Relaxed structures from a DFT study of these cases:
- an O vacancy with added S near the interface of amorphous SiO2 on amorphous InGaZnO4 (model 2)
- an O vacancy near the interface of amorphous SiO2 on amorphous InGaZnO4 (model 2)

They can include metastable forms and reference structures, such as a clean host or a free molecule. Learned potentials proposed many of the starting structures, and made any amorphous part.

A periodic cell (Ga20In20O149SSi35Zn20, charge +2), relaxed in HSE06:
245
Lattice="11 0 0 0 11 0 0 0 26.7144" pbc="T T T"
In 10.996 8.983 -0.002
O 6.964 1.454 0.138
In 8.394 5.795 0.116
Zn 9.007 1.103 0.162
Zn 10.687 3.482 0.576
O 7.202 3.961 0.586
O 6.676 6.933 0.698
Zn 5.849 0.162 0.907
O 6.741 9.47 0.907
O 9.733 10.48 0.939
Ga 2.532 10.485 1.009
Zn 2.726 7.572 1.123
O 9.742 7.739 1.226
Zn 2.334 2.533 1.654
O 3.958 6.274 1.724
O 9.509 2.352 1.765
O 1.51 9.106 1.769
O 4.201 10.963 1.768
O 0.976 4.02 1.999
O 1.591 0.811 2.061
O 9.059 5.29 2.086
In 8.479 9.143 2.166
Zn 10.707 6.481 2.301
Zn 10.517 0.669 2.364
In 7.869 3.379 2.564
In 5.74 6.637 2.563
O 3.502 3.303 2.918
O 1.458 6.751 2.964
In 2.837 5.211 3.159
O 6.551 1.943 3.315
O 7.457 7.605 3.431
Ga 4.5 10.216 3.444
O 8.874 10.714 3.469
O 6.734 5.041 3.629
Ga 1.644 8.492 3.591
In 0.033 3.48 3.739
Ga 8.474 5.937 3.799
O 3.514 8.708 3.804
O 6.264 10.11 3.85
Zn 4.755 2.335 3.969
Zn 1.844 0.619 4.056
O 0.161 1.526 4.235
Ga 7.328 0.581 4.303
O 9.132 3.958 4.348
O 10.034 6.67 4.411
O 3.742 0.575 4.461
O 4.391 6.207 4.459
O 0.865 9.867 4.559
Zn 10.01 0.014 5.083
O 1.515 4.5 5.066
Zn 6.826 8.615 5.143
Ga 5.712 5.104 5.294
Ga 3.682 7.638 5.534
O 8.517 1.243 5.573
O 4.553 3.587 5.569
O 1.746 7.677 5.604
In 0.248 6.14 5.997
Ga 2.77 3.558 6.147
O 6.617 6.705 6.123
O 4.966 8.922 6.137
O 6.029 0.895 6.245
O 8.242 9.51 6.157
In 8.978 3.116 6.345
O 7.02 4.189 6.369
Ga 1.018 9.357 6.42
In 4.191 0.021 6.483
O 2.506 1.738 6.561
O 10.931 10.873 6.815
O 9.524 5.149 6.989
Zn 6.065 2.647 7.098
Zn 7.704 0.281 7.218
Ga 7.76 5.744 7.235
O 3.916 6.577 7.152
O 2.592 9.844 7.249
O 10.831 2.85 7.348
Ga 0.838 1.334 7.367
Zn 5.537 7.603 7.585
O 10.828 8.391 7.616
Ga 8.99 8.801 7.63
O 2.774 4.05 7.909
O 7.942 2.149 8.056
O 0.929 6.024 8.056
O 8.361 7.233 8.314
Ga 2.771 5.87 8.368
Zn 10.85 4.396 8.565
O 4.398 0.405 8.7
Zn 3.179 2.235 8.697
O 5.255 3.016 8.827
O 8.149 9.993 8.843
O 6.834 5.495 8.949
O 1.526 1.094 9.094
In 3.458 9.584 9.086
Ga 0.496 7.641 9.222
O 5.181 8.356 9.314
O 2.398 7.614 9.538
Ga 5.413 4.638 9.604
Ga 8.49 2.575 9.741
Ga 8.555 6.077 9.821
O 9.191 4.299 9.923
O 3.742 5.457 10.089
Zn 9.562 10.564 10.073
O 9.893 1.448 10.174
In 5.335 1.443 10.308
O 0.964 3.846 10.285
O 10.362 6.656 10.279
Ga 0.613 2.021 10.365
In 6.795 8.966 10.461
O 0.035 9.259 10.501
O 3.495 2.403 10.718
O 7.266 1.929 10.973
Ga 2.823 4.033 11.145
Ga 3.632 7.458 11.102
O 7.849 7.133 11.189
O 3.191 9.487 11.184
O 5.779 10.71 11.462
Zn 0.063 5.16 11.589
O 8.449 9.784 11.58
In 1.37 10.26 11.755
S 5.867 4.509 11.927
O 1.016 1.281 12.028
O 5.312 7.994 12.033
In 9.656 8.077 12.09
In 7.501 0.465 12.519
O 4.376 4.311 12.516
O 1.774 4.43 12.614
O 2.839 6.942 12.652
O 10.583 6.444 12.922
In 4.509 9.764 12.932
In 6.805 6.665 13.004
O 0.545 9.086 13.398
In 1.051 2.633 13.576
Zn 1.154 7.136 13.635
O 2.648 10.479 13.7
O 9.042 0.668 13.79
O 6.263 1.853 13.753
Zn 7.045 3.509 13.769
O 10.278 3.505 13.839
O 8.141 5.048 13.947
O 8.268 7.903 13.851
In 3.336 5.344 14.029
O 5.817 10.477 14.345
O 5.35 6.322 14.519
Si 1.355 9.976 14.541
O 2.638 3.243 14.69
Si 9.309 4.293 14.829
O 0.361 0.207 14.902
Si 5.807 0.932 15.036
Si 9.707 0.107 15.114
O 2.171 6.577 15.306
Si 8.321 8.272 15.434
O 9.171 9.638 15.528
O 4.36 1.409 15.575
O 8.253 3.218 15.564
Si 5.456 7.289 15.843
O 4.154 8.257 15.787
O 1.674 9.096 15.836
O 6.751 8.232 15.873
Si 3.464 2.685 15.956
O 10.095 5.033 16.03
O 4.376 4.023 16.22
Si 2.639 7.851 16.224
O 6.85 1.138 16.26
O 9.476 1.051 16.397
O 9.018 7.269 16.475
Si 8.192 1.971 16.627
O 2.447 2.296 17.106
O 5.387 6.303 17.114
Si 9.574 5.98 17.255
Si 4.947 4.811 17.533
O 2.6 7.619 17.791
O 8.272 2.54 18.122
O 6.18 3.964 18.065
O 8.456 5.201 18.121
O 0.569 0.894 18.299
O 10.729 6.415 18.28
Si 1.827 1.908 18.534
O 3.784 4.853 18.627
Si 7.66 3.921 18.701
O 1.324 3.26 19.246
O 9.943 9.821 19.283
O 2.967 1.145 19.403
Si 2.708 7.982 19.367
Si 10.854 0.152 19.554
O 3.167 9.504 19.592
Si 10.993 6.675 19.868
O 1.277 7.635 20.006
Si 3.897 5.43 20.149
O 3.781 7.03 20.08
O 9.91 1.211 20.344
O 7.593 3.888 20.302
Si 2.687 10.851 20.351
O 1.092 10.754 20.533
O 0.208 5.232 20.583
O 9.798 7.518 20.56
Si 9.366 9.07 20.643
Si 1.298 4.031 20.667
O 5.349 5.141 20.703
O 7.77 9.116 20.945
O 2.732 4.713 20.987
Si 6.561 4.412 21.444
O 3.368 0.057 21.782
Si 9.397 0.672 21.788
O 1.033 2.9 21.786
O 9.901 10.087 21.837
O 7.782 0.594 21.869
O 5.657 9.938 22.195
Si 7.25 10.07 22.174
O 5.923 3.174 22.262
O 7.263 5.496 22.368
O 10.023 1.612 22.929
Si 4.445 10.71 22.92
Si 0.466 2.308 23.166
O 9.575 5.008 23.44
O 8.78 7.434 23.38
O 5.049 1.049 23.594
Si 8.234 5.919 23.575
Si 5.379 2.62 23.657
O 7.837 9.782 23.663
O 1.365 1.234 23.997
O 3.786 9.813 24.085
O 3.982 3.324 24.159
O 0.464 3.502 24.234
O 0.918 6.01 24.256
Si 8.841 8.713 24.362
Si 10.755 4.909 24.507
O 3.238 7.3 24.726
O 6.512 2.931 24.782
O 10.291 9.187 24.808
O 7.549 5.711 24.99
Si 3.974 8.668 25.204
Si 2.069 6.354 25.331
O 5.565 8.401 25.373
Si 1.181 1.264 25.614
Si 3.463 3.501 25.674
O 8.128 8.289 25.782
O 2.763 4.942 25.864
O 10.226 4.922 26.061
O 10.764 1.815 26.168
O 2.367 2.351 26.22
O 1.496 10.8 26.208
Si 6.36 2.929 26.391
O 1.34 7.14 26.543
Si 6.691 8.277 26.496
O 4.742 3.156 26.655
O 3.489 9.09 26.685

A periodic cell (Ga20In20O149SSi35Zn20), relaxed in HSE06:
245
Lattice="11 0 0 0 11 0 0 0 26.7144" pbc="T T T"
O 6.935 1.402 0.133
In 8.334 5.684 0.052
In 10.984 9.037 0.077
O 3.522 9.073 0.116
Zn 8.995 1.142 0.204
O 7.207 3.895 0.533
Zn 10.692 3.505 0.618
O 6.716 6.87 0.73
Zn 5.861 0.095 0.938
O 6.803 9.436 0.909
O 9.733 10.552 0.985
Ga 2.53 10.539 1.099
Zn 2.675 7.586 1.222
O 9.765 7.858 1.349
O 9.479 2.393 1.746
Zn 2.314 2.579 1.728
O 3.967 6.271 1.703
O 4.214 0.03 1.797
O 1.452 9.184 1.8
O 0.96 4.08 2.03
O 9.038 5.325 2.059
O 1.617 0.864 2.154
Zn 10.707 6.532 2.329
In 8.495 9.236 2.267
Zn 10.541 0.753 2.425
In 7.883 3.424 2.594
In 5.732 6.655 2.585
O 1.488 6.842 2.93
O 3.491 3.357 2.97
In 2.844 5.278 3.19
O 6.583 2.027 3.393
O 7.455 7.641 3.449
Ga 4.535 10.275 3.475
O 8.899 10.823 3.534
O 6.744 5.074 3.644
Ga 1.609 8.597 3.626
O 3.505 8.772 3.72
In 0.064 3.631 3.835
Ga 8.481 5.984 3.802
O 6.331 10.198 3.767
Zn 4.781 2.411 4.013
O 0.13 1.652 4.218
Zn 1.887 0.832 4.264
Ga 7.333 0.67 4.428
O 9.131 4.057 4.381
O 4.43 6.274 4.41
O 10.061 6.698 4.404
O 3.836 0.635 4.507
O 0.894 10.016 4.604
Zn 10.059 0.111 5.131
O 1.522 4.667 5.078
Zn 6.861 8.686 5.108
Ga 5.718 5.154 5.325
Ga 3.687 7.728 5.439
O 1.755 7.79 5.535
O 4.544 3.671 5.582
O 8.597 1.351 5.65
O 5.004 9.015 5.958
Ga 2.747 3.641 6.121
In 0.219 6.356 6.111
O 6.612 6.729 6.143
O 8.284 9.558 6.101
O 6.152 0.952 6.24
O 2.306 1.84 6.258
In 8.988 3.253 6.397
O 7.017 4.231 6.418
In 4.296 0.054 6.512
Ga 1.066 9.495 6.452
O 10.964 10.985 6.901
O 3.916 6.699 7.015
O 9.519 5.321 7.094
Zn 7.844 0.389 7.287
Zn 6.139 2.671 7.253
Ga 7.715 5.804 7.325
O 2.669 9.895 7.251
Ga 0.838 1.511 7.385
O 10.834 3.041 7.386
O 10.843 8.339 7.439
Zn 5.512 7.751 7.486
Ga 9.019 8.833 7.577
O 2.791 4.132 7.879
O 8.02 2.284 8.143
O 1.014 6.108 8.171
Ga 2.905 5.971 8.331
O 8.193 7.391 8.363
O 4.386 0.622 8.579
Zn 10.909 4.53 8.642
Zn 3.276 2.479 8.822
O 8.342 10.12 8.776
O 5.357 3.042 8.978
O 5.389 8.763 9.039
O 1.598 1.446 9.056
O 7.129 5.28 9.075
Ga 0.613 7.837 9.226
In 3.51 9.728 9.162
O 2.52 7.78 9.542
Ga 8.583 2.695 9.826
Ga 5.558 4.664 9.778
O 4.117 5.811 9.757
Ga 8.67 6.193 9.845
O 0.461 9.584 10.037
Zn 9.802 10.586 10
O 9.441 4.405 10.144
O 9.949 1.512 10.165
O 10.286 7.09 10.244
In 6.988 8.976 10.287
In 5.214 1.364 10.439
Ga 0.679 1.995 10.523
O 3.569 2.602 10.797
O 0.985 3.803 10.872
O 3.454 10.594 11.043
Ga 3.619 7.119 11.114
O 7.393 2.151 11.153
O 7.836 7.149 11.203
O 6.069 10.662 11.295
O 8.695 9.729 11.494
Ga 2.696 3.925 11.652
In 1.535 10.117 11.73
O 5.242 7.912 11.843
Zn 10.558 4.67 11.977
O 0.908 1.099 12.097
S 5.535 4.562 12.064
O 2.83 5.736 12.18
In 9.647 7.97 12.249
O 2.668 8.303 12.288
In 7.647 0.367 12.422
In 4.351 9.675 12.742
In 6.662 6.58 12.849
Zn 7.185 3.283 12.882
O 10.734 6.331 12.866
Zn 1.45 7.025 13.19
O 0.279 9.099 13.285
O 2.643 3.455 13.428
O 6.302 1.724 13.543
O 8.249 4.718 13.63
O 10.436 3.394 13.67
O 2.423 10.524 13.793
O 8.934 0.544 13.92
In 1.074 2.068 13.892
O 8.136 7.682 13.865
In 3.589 5.117 14.18
O 5.536 10.415 14.223
O 5.295 6.383 14.497
Si 1.135 9.856 14.474
Si 9.306 4.029 14.669
Si 5.661 0.916 14.797
O 0.191 0.066 15.029
O 2.284 6.522 15.042
Si 9.563 10.908 15.22
O 4.243 1.566 15.25
Si 8.194 8.09 15.435
O 8.374 2.958 15.478
O 9.119 9.392 15.511
O 1.728 2.459 15.732
O 1.439 8.884 15.716
Si 5.326 7.337 15.83
O 4.045 8.318 15.778
O 10.005 4.893 15.866
O 6.647 8.227 15.922
O 6.649 1.056 16.088
Si 3.248 2.45 16.142
O 3.95 4.026 16.137
Si 2.538 7.766 16.063
Si 8.02 1.787 16.535
O 8.818 7.052 16.47
O 9.229 0.729 16.56
O 5.142 6.266 17.031
Si 9.472 5.752 17.133
Si 4.712 4.765 17.425
O 2.467 7.472 17.636
O 3.238 2 17.682
O 5.995 3.916 17.818
O 7.963 2.346 18.045
O 8.37 4.961 18.004
O 10.603 6.22 18.184
O 0.807 0.801 18.401
Si 7.434 3.775 18.545
O 3.7 4.802 18.655
Si 2.08 1.785 18.781
Si 2.583 7.907 19.188
O 9.92 9.788 19.246
O 1.446 3.186 19.274
O 3.002 9.447 19.414
Si 10.903 0.07 19.547
Si 10.889 6.56 19.747
O 1.171 7.527 19.847
O 2.951 1.07 19.948
O 3.692 7.047 19.962
O 7.34 3.803 20.148
Si 3.832 5.46 20.135
O 9.964 1.149 20.329
O 0.145 5.144 20.51
O 9.723 7.447 20.453
Si 2.598 10.596 20.494
Si 9.335 9.013 20.591
O 1.003 10.528 20.616
Si 1.294 4.003 20.661
O 5.281 5.26 20.742
O 7.743 9.077 20.944
O 2.678 4.772 21.02
Si 6.492 4.432 21.374
Si 9.431 0.611 21.77
O 1.035 2.889 21.8
O 9.861 10.004 21.82
O 7.812 0.554 21.884
O 3.241 10.441 21.937
O 7.372 5.45 22.227
Si 7.291 10.028 22.208
O 5.846 3.254 22.261
O 5.702 9.892 22.302
O 10.064 1.545 22.916
Si 4.432 10.595 22.99
Si 0.483 2.284 23.18
O 4.86 1.1 23.363
O 9.624 4.986 23.407
O 8.807 7.393 23.365
Si 8.261 5.868 23.503
Si 5.284 2.624 23.612
O 7.885 9.736 23.697
O 1.386 1.229 24.031
O 3.931 3.353 24.181
O 0.477 3.49 24.236
O 0.933 6.012 24.292
O 3.925 9.893 24.339
Si 8.88 8.649 24.382
Si 10.774 4.899 24.506
O 6.432 2.8 24.752
O 3.215 7.352 24.794
O 7.528 5.613 24.887
O 10.316 9.137 24.854
Si 2.056 6.385 25.392
Si 4.007 8.655 25.357
O 5.583 8.301 25.463
Si 1.193 1.284 25.654
Si 3.445 3.527 25.709
O 8.162 8.162 25.782
O 2.764 4.973 25.907
O 10.209 4.909 26.046
O 10.77 1.836 26.182
O 2.352 2.389 26.255
O 1.53 10.831 26.262
Si 6.331 2.863 26.369
Si 6.748 8.216 26.543
O 1.311 7.155 26.595
O 4.734 3.161 26.662

A periodic cell (Ga20In20O149SSi35Zn20, charge +3, net moment 1 μB), relaxed in HSE06:
245
Lattice="11 0 0 0 11 0 0 0 26.7144" pbc="T T T"
In 0.056 8.912 0.013
O 6.953 1.415 0.148
In 8.375 5.716 0.102
Zn 8.975 1.124 0.184
Zn 10.67 3.461 0.567
O 7.184 3.91 0.603
O 6.693 6.885 0.716
Zn 5.852 0.1 0.878
O 6.713 9.399 0.937
Ga 2.553 10.473 1.013
O 9.691 10.478 1.013
Zn 2.75 7.559 1.116
O 9.782 7.708 1.221
Zn 2.299 2.557 1.61
O 3.955 6.253 1.737
O 9.505 2.321 1.773
O 1.536 9.095 1.783
O 4.227 10.915 1.781
O 0.934 4.03 1.99
O 1.634 0.809 2.08
O 9.038 5.262 2.088
In 8.432 8.984 2.166
Zn 10.621 0.692 2.347
Zn 10.712 6.423 2.305
In 7.858 3.328 2.579
In 5.738 6.582 2.573
O 3.427 3.308 2.921
O 1.456 6.753 2.977
In 2.825 5.226 3.191
O 9.103 10.582 3.301
O 6.486 1.951 3.361
Ga 4.538 10.173 3.445
O 7.437 7.557 3.457
O 6.721 4.988 3.636
Ga 1.671 8.483 3.614
In 0.029 3.478 3.743
Ga 8.464 5.88 3.814
Zn 4.68 2.358 3.933
O 3.548 8.687 3.862
O 6.315 10.094 3.912
Zn 1.882 0.633 4.107
O 0.175 1.52 4.225
O 9.11 3.906 4.343
O 10.033 6.62 4.394
O 3.8 0.542 4.47
O 4.383 6.175 4.484
Ga 7.017 0.677 4.567
O 0.903 9.87 4.577
Zn 10.034 10.988 5.036
O 1.506 4.479 5.068
Zn 6.808 8.547 5.231
Ga 5.711 5.065 5.304
O 8.521 1.165 5.493
O 4.549 3.54 5.588
Ga 3.697 7.605 5.595
O 1.746 7.663 5.62
In 0.244 6.119 5.995
Ga 2.746 3.498 6.131
O 6.629 6.654 6.082
O 8.26 9.486 6.175
O 6.037 0.858 6.251
In 8.965 3.064 6.331
O 4.983 8.858 6.276
O 7.024 4.129 6.39
Ga 1.004 9.339 6.434
O 2.439 1.674 6.478
In 4.173 10.965 6.497
O 10.881 10.847 6.804
O 9.518 5.107 6.93
Zn 6.041 2.625 7.136
Ga 7.764 5.714 7.219
O 3.877 6.502 7.169
Zn 7.767 0.21 7.268
O 2.562 9.853 7.26
Ga 0.804 1.3 7.364
O 10.784 2.808 7.358
O 10.842 8.387 7.656
Ga 9.01 8.773 7.657
Zn 5.506 7.395 7.765
O 2.758 3.957 7.894
O 7.911 2.043 8.052
O 0.898 5.987 8.055
O 8.431 7.168 8.291
Ga 2.71 5.79 8.361
Zn 10.795 4.379 8.564
O 4.392 0.429 8.688
Zn 3.146 2.183 8.724
O 6.544 5.756 8.774
O 5.33 3.01 8.884
O 8.127 9.922 8.884
O 1.486 1.071 9.095
In 3.392 9.63 9.115
Ga 0.504 7.639 9.264
Ga 5.319 4.698 9.524
O 2.363 7.683 9.543
O 5.027 8.276 9.505
Ga 8.441 2.555 9.729
O 8.996 4.326 9.742
Ga 8.603 6.138 9.839
O 3.617 5.398 10.027
Zn 9.522 10.548 10.133
O 9.847 1.439 10.154
O 0.874 3.836 10.286
O 10.392 6.607 10.299
In 5.33 1.497 10.375
Ga 0.57 2.011 10.375
In 6.738 8.952 10.554
O 10.994 9.255 10.57
O 3.462 2.394 10.712
O 7.303 2.096 11.144
Ga 2.79 4.028 11.143
Ga 3.709 7.579 11.075
O 7.849 7.127 11.205
O 3.198 9.56 11.227
O 5.785 10.777 11.443
O 8.41 9.775 11.628
Zn 0.135 5.192 11.679
S 5.767 4.757 11.805
In 1.358 10.283 11.797
O 1 1.298 12.035
In 9.668 8.107 12.149
O 5.398 8.117 12.163
O 4.38 4.303 12.484
O 1.77 4.423 12.613
O 2.918 6.932 12.584
In 7.474 0.384 12.657
Zn 7.316 3.407 12.868
O 10.658 6.521 12.946
In 4.521 9.841 13.008
In 6.852 6.692 13.104
O 0.597 9.143 13.45
In 1.022 2.632 13.621
Zn 1.254 7.213 13.61
O 9.147 0.686 13.734
O 6.401 1.999 13.713
O 8.146 4.975 13.68
O 10.248 3.526 13.777
O 2.692 10.547 13.758
O 8.34 7.911 13.914
In 3.385 5.357 14.039
O 5.935 10.644 14.279
O 5.359 6.371 14.551
Si 1.398 10.04 14.596
O 2.606 3.302 14.707
Si 9.231 4.319 14.74
O 0.412 0.284 14.929
Si 5.895 1.123 14.989
Si 9.748 0.188 15.117
O 2.228 6.645 15.273
O 4.42 1.538 15.482
Si 8.346 8.355 15.486
O 9.179 9.733 15.537
O 8.254 3.325 15.581
O 4.176 8.343 15.78
Si 3.478 2.753 15.949
O 10.001 5.193 15.872
Si 5.465 7.357 15.862
O 6.755 8.31 15.85
O 1.694 9.15 15.887
O 4.335 4.124 16.222
Si 2.671 7.899 16.231
O 6.888 1.223 16.253
O 9.511 1.167 16.362
Si 8.219 2.083 16.612
O 9.014 7.403 16.58
O 2.504 2.271 17.102
O 5.386 6.382 17.139
Si 9.567 6.029 17.208
Si 4.946 4.879 17.539
O 2.653 7.614 17.787
O 8.283 2.594 18.13
O 6.178 4.022 18.054
O 8.46 5.245 18.08
O 10.765 6.369 18.226
O 0.597 0.884 18.287
Si 1.858 1.897 18.525
O 3.79 4.897 18.641
Si 7.663 3.977 18.685
O 1.348 3.247 19.236
O 9.961 9.812 19.265
O 2.989 1.141 19.41
Si 2.715 7.981 19.367
Si 10.87 0.146 19.538
O 3.169 9.504 19.587
Si 10.999 6.652 19.817
O 1.268 7.632 19.964
O 3.767 7.043 20.126
Si 3.892 5.443 20.173
O 9.914 1.195 20.329
O 7.604 3.956 20.288
Si 2.694 10.847 20.351
O 9.797 7.492 20.506
O 1.099 10.758 20.534
O 0.215 5.22 20.555
Si 9.378 9.047 20.613
Si 1.304 4.02 20.655
O 5.34 5.158 20.737
O 7.782 9.083 20.932
O 2.732 4.701 20.998
Si 6.58 4.452 21.444
O 3.371 0.041 21.787
Si 9.402 0.645 21.767
O 1.03 2.894 21.784
O 9.905 10.058 21.821
O 7.787 0.563 21.861
O 5.665 9.906 22.184
Si 7.259 10.038 22.155
O 5.978 3.202 22.278
O 7.279 5.554 22.36
O 10.024 1.582 22.916
Si 4.465 10.697 22.905
Si 0.462 2.28 23.151
O 9.563 4.967 23.443
O 8.874 7.419 23.441
O 5.082 1.039 23.563
Si 5.404 2.611 23.641
Si 8.253 5.923 23.575
O 7.831 9.744 23.655
O 1.351 1.2 23.997
O 3.815 9.814 24.093
O 3.995 3.293 24.151
O 0.456 3.461 24.244
O 0.908 5.98 24.264
Si 8.845 8.721 24.391
Si 10.749 4.871 24.5
O 3.221 7.291 24.713
O 6.516 2.907 24.796
O 10.26 9.271 24.892
O 7.538 5.713 24.98
Si 3.972 8.65 25.191
Si 2.073 6.323 25.319
O 5.554 8.343 25.385
Si 1.161 1.232 25.608
Si 3.459 3.469 25.656
O 8.122 8.284 25.804
O 2.773 4.917 25.853
O 10.217 4.889 26.057
O 10.744 1.769 26.191
O 2.345 2.331 26.212
O 1.476 10.777 26.238
Si 6.339 2.889 26.396
O 1.356 7.106 26.548
Si 6.681 8.22 26.499
O 4.722 3.109 26.659
O 3.486 9.078 26.675

A periodic cell (Ga20In20O149SSi35Zn20, charge +1, net moment 1 μB), relaxed in HSE06:
245
Lattice="11 0 0 0 11 0 0 0 26.7144" pbc="T T T"
O 7.023 1.432 0.109
Zn 9.056 1.042 0.182
In 8.47 5.823 0.203
Zn 10.716 3.44 0.543
O 7.241 3.938 0.556
O 6.65 6.92 0.631
O 6.742 9.463 0.9
O 9.778 10.403 0.949
Zn 5.93 0.205 1.008
Ga 2.568 10.416 1.023
Zn 2.72 7.49 1.1
O 9.741 7.629 1.16
Zn 2.329 2.422 1.676
O 3.918 6.171 1.712
O 9.552 2.313 1.783
O 1.551 9.02 1.767
O 4.255 10.854 1.776
O 0.999 3.918 1.986
O 1.657 0.701 2.123
In 8.472 9.036 2.124
O 9.027 5.232 2.171
Zn 10.585 0.546 2.366
Zn 10.608 6.444 2.435
In 7.85 3.311 2.531
In 5.733 6.507 2.484
O 3.506 3.185 2.938
O 1.43 6.675 2.949
In 2.78 5.094 3.118
O 6.567 1.735 3.2
O 7.421 7.522 3.285
Ga 4.527 10.072 3.428
O 6.631 4.831 3.488
O 8.856 10.565 3.466
In 10.893 3.36 3.635
Ga 1.68 8.399 3.599
Zn 4.779 2.138 3.902
O 3.557 8.568 3.857
Ga 8.325 5.893 3.99
O 6.253 9.951 3.969
Zn 1.853 0.59 4.236
O 0.07 1.407 4.153
Ga 7.339 0.434 4.295
O 9.043 3.872 4.381
O 9.987 6.628 4.401
O 3.821 0.404 4.491
O 4.409 6.03 4.466
O 0.882 9.77 4.554
O 1.462 4.38 4.96
Zn 9.99 10.891 5.067
Ga 5.735 4.869 5.186
Zn 6.893 8.423 5.169
O 4.552 3.356 5.518
Ga 3.711 7.442 5.538
O 8.498 1.135 5.57
O 7.122 6.416 5.584
O 1.76 7.555 5.592
Ga 2.708 3.28 5.888
In 0.232 6.016 5.912
O 2.182 1.53 6.159
O 8.249 9.403 6.209
O 6.053 0.749 6.282
O 5.074 8.598 6.285
In 8.904 3.011 6.36
O 6.942 4.065 6.443
Ga 1.03 9.255 6.394
In 4.338 10.699 6.467
O 10.87 10.729 6.817
O 9.527 5.037 6.949
Zn 5.99 2.495 7.13
O 3.862 6.376 7.127
Zn 7.723 0.161 7.245
Ga 7.75 5.706 7.174
O 2.618 9.767 7.189
Ga 0.744 1.236 7.312
O 10.698 2.705 7.442
O 10.864 8.298 7.626
O 2.695 3.673 7.681
Ga 9.03 8.745 7.691
O 0.969 5.872 7.987
Zn 5.212 7.51 7.973
O 7.868 2.002 8.112
Ga 2.736 5.433 8.149
O 8.459 7.104 8.279
O 6.334 5.92 8.52
Zn 10.723 4.328 8.552
O 4.354 0.466 8.667
Zn 3.182 2.119 8.698
O 5.35 3.046 8.894
O 8.143 9.89 8.92
O 1.502 0.942 9.057
Ga 0.62 7.445 9.096
In 3 9.964 9.218
Ga 5.322 4.766 9.423
O 2.277 7.958 9.643
Ga 8.433 2.573 9.744
O 8.907 4.374 9.733
O 4.885 8.435 9.652
O 3.535 5.279 9.841
Ga 8.705 6.207 9.869
O 9.85 1.476 10.193
O 0.884 3.798 10.219
O 10.502 6.566 10.229
Zn 9.466 10.591 10.2
In 5.328 1.549 10.379
Ga 0.601 1.969 10.352
In 6.68 9.054 10.603
O 3.408 2.359 10.69
O 10.877 9.388 10.83
Ga 2.767 4.021 11.054
Ga 3.65 7.859 11.088
O 7.311 2.188 11.2
O 7.891 7.187 11.207
O 3.156 9.762 11.37
O 5.757 10.905 11.522
Zn 0.187 5.292 11.633
S 5.758 4.934 11.705
O 8.307 9.861 11.711
In 1.278 10.355 12
O 1.004 1.398 12.082
In 9.652 8.237 12.217
O 5.438 8.267 12.289
O 4.385 4.394 12.372
O 1.784 4.509 12.539
O 2.91 7.044 12.55
In 7.471 0.501 12.716
Zn 7.282 3.531 12.777
O 10.651 6.594 12.914
In 6.849 6.809 13.116
In 4.516 9.992 13.1
In 1.026 2.788 13.599
Zn 1.237 7.284 13.612
O 8.101 5.048 13.7
O 0.59 9.178 13.655
O 9.174 0.734 13.791
O 6.437 2.153 13.778
O 10.231 3.61 13.843
In 3.398 5.471 13.936
O 2.675 10.617 13.947
O 8.374 7.951 13.993
O 5.962 10.784 14.355
O 5.348 6.404 14.571
O 2.616 3.474 14.708
Si 9.192 4.413 14.762
Si 1.395 10.086 14.781
Si 5.894 1.272 15.028
O 0.386 0.306 15.105
Si 9.728 0.251 15.196
O 2.226 6.702 15.267
O 4.386 1.645 15.456
Si 8.325 8.424 15.55
O 9.108 9.821 15.633
O 8.247 3.447 15.667
O 4.167 8.37 15.841
Si 3.463 2.863 15.942
O 9.956 5.328 15.874
Si 5.453 7.385 15.885
O 6.728 8.355 15.871
O 1.701 9.189 16.071
O 6.826 1.387 16.341
O 4.367 4.165 16.298
Si 2.667 7.906 16.282
O 9.456 1.245 16.424
Si 8.194 2.192 16.672
O 8.978 7.508 16.693
O 2.464 2.349 17.07
Si 9.557 6.114 17.242
O 5.415 6.423 17.177
Si 4.964 4.931 17.596
O 2.685 7.541 17.829
O 6.196 4.096 18.146
O 8.303 2.676 18.2
O 8.482 5.323 18.151
O 10.797 6.411 18.228
O 0.601 0.927 18.276
Si 1.865 1.938 18.5
O 3.807 4.949 18.7
Si 7.687 4.056 18.753
O 1.377 3.275 19.25
O 9.984 9.84 19.244
O 3.007 1.158 19.356
Si 2.73 7.987 19.387
Si 10.887 0.176 19.525
O 3.18 9.52 19.55
Si 0.017 6.678 19.821
O 1.279 7.664 19.991
Si 3.902 5.477 20.233
O 3.77 7.079 20.203
O 9.934 1.221 20.322
Si 2.72 10.871 20.312
O 7.635 4.023 20.357
O 9.804 7.517 20.492
O 1.125 10.789 20.509
O 0.229 5.243 20.554
Si 9.392 9.074 20.588
Si 1.315 4.039 20.673
O 5.347 5.195 20.802
O 7.795 9.117 20.895
O 2.736 4.723 21.04
Si 6.57 4.45 21.501
O 3.412 0.061 21.741
O 7.801 0.585 21.828
Si 9.418 0.662 21.756
O 1.032 2.901 21.784
O 9.927 10.079 21.792
Si 7.276 10.059 22.135
O 5.948 3.154 22.244
O 5.683 9.909 22.171
O 7.233 5.501 22.486
O 10.043 1.58 22.915
Si 4.47 10.686 22.892
Si 0.483 2.278 23.161
O 9.599 4.992 23.443
O 8.818 7.426 23.394
O 5.088 1.016 23.57
Si 5.41 2.589 23.638
Si 8.273 5.917 23.632
O 7.881 9.78 23.616
O 1.387 1.2 23.985
O 3.783 9.789 24.044
O 4.01 3.278 24.147
O 0.467 3.456 24.243
O 0.96 5.954 24.213
Si 8.866 8.722 24.355
Si 10.781 4.877 24.507
O 3.278 7.262 24.675
O 6.55 2.909 24.752
O 10.32 9.188 24.802
O 7.645 5.724 25.068
Si 3.986 8.644 25.169
Si 2.111 6.314 25.282
O 5.584 8.419 25.324
Si 1.218 1.22 25.608
Si 3.498 3.459 25.667
O 2.804 4.908 25.834
O 8.133 8.35 25.771
O 10.276 4.899 26.063
O 10.797 1.758 26.169
O 2.398 2.312 26.21
O 1.54 10.764 26.216
Si 6.411 2.906 26.362
O 1.368 7.109 26.478
Si 6.688 8.285 26.469
O 4.787 3.114 26.633
In 0.031 8.91 26.698
O 3.492 9.024 26.655
